Relaxed point defects in Fe3Si (Fm-3m)

Each is one defect in a periodic cell, named by the atoms that it adds and removes. Nearby atoms may have rearranged, and its site needn't be the most stable one. Unless it was free, the lattice is the bulk crystal's, which may come from another functional.

One interstitial H atom (Fe24HSi8, net moment 52.3 μB), relaxed in r2SCAN with the lattice free:
33
Lattice="0.0071 -5.5902 -5.6275 -0.0071 -5.5902 5.6275 -5.6898 0 -5.6205" pbc="T T T"
Si -5.674 -5.578 -8.459
Fe -4.249 -6.983 -7.042
Fe -4.249 -4.174 -7.042
Si -5.68 -8.37 -5.625
Fe -5.545 -5.578 -5.586
Si -2.821 -5.578 -5.621
Si -5.68 -2.786 -5.625
Fe -4.286 -9.742 -4.195
Fe -4.232 -6.989 -4.206
Fe -1.413 -6.984 -4.223
Fe -4.232 -4.168 -4.206
Fe -1.413 -4.173 -4.223
Fe -4.286 -1.415 -4.195
Fe -2.847 -11.169 -2.819
Si -2.827 -8.378 -2.809
Si -5.667 -5.578 -2.807
Fe -2.831 -5.578 -2.81
Si -2.827 -2.779 -2.809
Fe -1.419 -9.782 -1.404
Fe -4.274 -6.979 -1.41
Fe -1.393 -6.992 -1.415
Fe -4.274 -4.178 -1.41
Fe -1.393 -4.164 -1.415
Fe -1.419 -1.375 -1.404
H -1.374 -5.578 -0.614
Fe -0.004 -11.169 0.006
Fe -2.837 -8.359 -0.002
Fe -2.837 -2.798 -0.002
Si -3.03 -5.578 0.054
Fe -1.42 -6.942 1.392
Fe -1.42 -4.215 1.392
Fe -0.007 -8.356 2.809
Fe -0.007 -2.801 2.809
